Relaxed surfaces of InCd3Cr8S12Se3As (P1)

Miller indices refer to the conventional cell with roughly a = 7.4 Å, b = 7.4 Å, c = 10.4 Å, alpha = 90.0°, beta = 90.1°, gamma = 90.0°. A slab's termination, or an adsorbate's site, needn't be the most stable one. Unless it was free, the lattice is the bulk crystal's, which may come from another functional.

A (001) slab (2 As, 6 Cd, 16 Cr, 2 In, 24 S and 6 Se atoms, net moment 48 μB), relaxed in r2SCAN with the first 26 atoms held:
56
Lattice="7.3737 0 0 0.0049 14.7046 0 0 0 24.7994" pbc="T T F"
S 1.992 3.675 10.994
S 5.246 3.671 11.041
S 1.994 11.027 10.994
S 5.248 11.023 11.041
Cr 3.647 1.855 11.218
Cr 3.648 5.466 11.163
Cr 3.649 9.208 11.218
Cr 3.65 12.819 11.163
S 2.072 7.337 11.318
S 2.074 14.689 11.318
As 5.296 7.334 11.351
As 5.299 14.686 11.351
Cd 7.326 3.813 12.416
Cd 7.328 11.165 12.416
S 3.666 1.565 13.632
S 3.666 5.713 13.6
S 3.668 8.917 13.632
S 3.668 13.065 13.6
Cr 1.853 7.321 13.776
Cr 5.509 7.32 13.835
Cr 1.856 14.673 13.776
Cr 5.512 14.672 13.835
Se 7.37 1.679 13.923
Se 7.372 9.032 13.923
S 7.374 5.763 13.973
S 7.376 13.115 13.973
Se 3.719 9.723 8.037
S 0.009 2.128 8.405
S 7.372 5.281 8.435
S 0.014 9.569 8.444
S 0.026 12.704 8.451
S 3.694 5.089 8.569
Se 3.68 1.947 8.655
Cr 1.783 3.642 8.734
Cr 1.812 11.196 8.736
Cr 5.573 3.631 8.779
Cd 4.135 7.416 8.785
Cr 5.573 11.211 8.775
S 3.689 12.738 8.766
In 0.003 0.078 9.832
In 0.028 7.426 9.776
Cd 3.651 3.694 15.202
Cd 3.652 10.973 15.202
Cr 0.036 5.613 16.248
S 1.674 7.35 16.182
S 1.617 14.696 16.223
Cr 0.092 2.006 16.322
S 5.778 7.35 16.267
Cr 0.036 9.089 16.31
Cr 0.093 12.705 16.25
S 1.56 3.759 16.588
S 1.558 10.959 16.585
Se 5.767 3.71 16.742
Se 5.766 11.013 16.74
Cd 3.879 14.645 16.683
S 6.172 14.695 16.802

A (001) slab (1 As, 3 Cd, 8 Cr, 1 In, 12 S and 3 Se atoms, net moment 24 μB), relaxed in r2SCAN with the first 14 atoms held:
28
Lattice="7.3523 0 0 -0.0025 7.3737 0 0 0 23.567" pbc="T T F"
S 3.677 1.991 9.762
S 3.68 5.245 9.809
Cr 1.885 3.646 9.93
Cr 5.496 3.646 9.986
S 0.014 2.069 10.086
As 0.017 5.294 10.119
Cd 3.537 7.324 11.183
S 1.638 3.664 12.368
S 5.786 3.665 12.399
Cr 0.031 1.851 12.544
Cr 0.031 5.507 12.602
S 1.587 7.372 12.741
Se 5.671 7.369 12.691
Cd 3.705 3.535 13.779
S 2.082 0.017 7.2
S 5.171 0.016 7.19
Se 5.371 3.698 7.439
Cr 3.627 1.859 7.511
S 2.065 3.693 7.535
Cr 3.627 5.528 7.548
In 7.298 7.368 8.485
Cr 1.926 0.063 15.042
S 0 1.612 15.013
Cr 5.415 0.066 15.111
Cd 0.016 3.907 15.349
S 3.664 1.582 15.372
Se 3.664 5.709 15.425
S 0.002 6.175 15.774

A (010) slab (2 As, 6 Cd, 16 Cr, 2 In, 24 S and 6 Se atoms, net moment 48 μB), relaxed in r2SCAN with the first 27 atoms held:
56
Lattice="7.3737 0 0 -0.035 10.4194 0 0 0 27.5198" pbc="T T F"
S 3.663 3.713 10.91
S -0.002 4.086 10.86
Cr 0.02 6.496 11.064
Cr 3.645 1.276 11.155
S -0.009 8.955 11.276
S 3.648 9.277 11.366
Cd 7.323 2.528 12.81
S 1.99 1.106 12.947
Se 5.68 6.647 12.927
S 1.575 6.69 12.928
Cr 1.804 9.119 12.914
Cr 5.499 9.172 12.915
S 5.243 1.153 12.951
Cd 3.534 5.123 12.978
S -0.012 8.981 14.542
Se 3.648 9.232 14.619
Cr 3.644 1.33 14.767
Cr 0.018 6.545 14.794
Se -0.007 4.035 14.944
S 3.663 3.743 15.058
In 7.37 0.021 16.593
S 2.067 1.429 16.637
As 5.291 1.462 16.641
S 1.634 6.316 16.619
S 5.795 6.393 16.617
Cr 1.849 3.887 16.654
Cr 5.504 3.945 16.656
Se 3.843 9.763 6.982
S 0.115 8.69 7.159
Se -0.001 4.09 7.513
S 3.649 3.767 7.65
Cr 0.023 6.538 7.835
Cr 3.837 1.485 7.869
Cd 3.692 8.143 9.015
In 0.072 10.191 9.038
Cr 5.485 3.939 9.236
S 2.052 1.453 9.319
Cr 1.857 3.925 9.269
S 1.738 6.359 9.342
S 5.673 6.397 9.331
As 5.534 1.425 9.498
Cd 3.7 7.669 16.668
S -0.002 4.074 18.244
S 3.667 3.708 18.265
Cr 0.028 6.484 18.493
Cr 3.646 1.267 18.568
S -0.004 8.905 18.574
S 3.647 9.29 18.603
Cd 7.321 2.086 19.72
Cd 3.65 5.678 19.735
Cr 5.504 9.159 19.949
Cr 1.822 9.11 19.961
S 1.588 6.804 20.3
S 2.01 0.982 20.367
S 5.237 1.018 20.356
Se 5.803 6.75 20.47
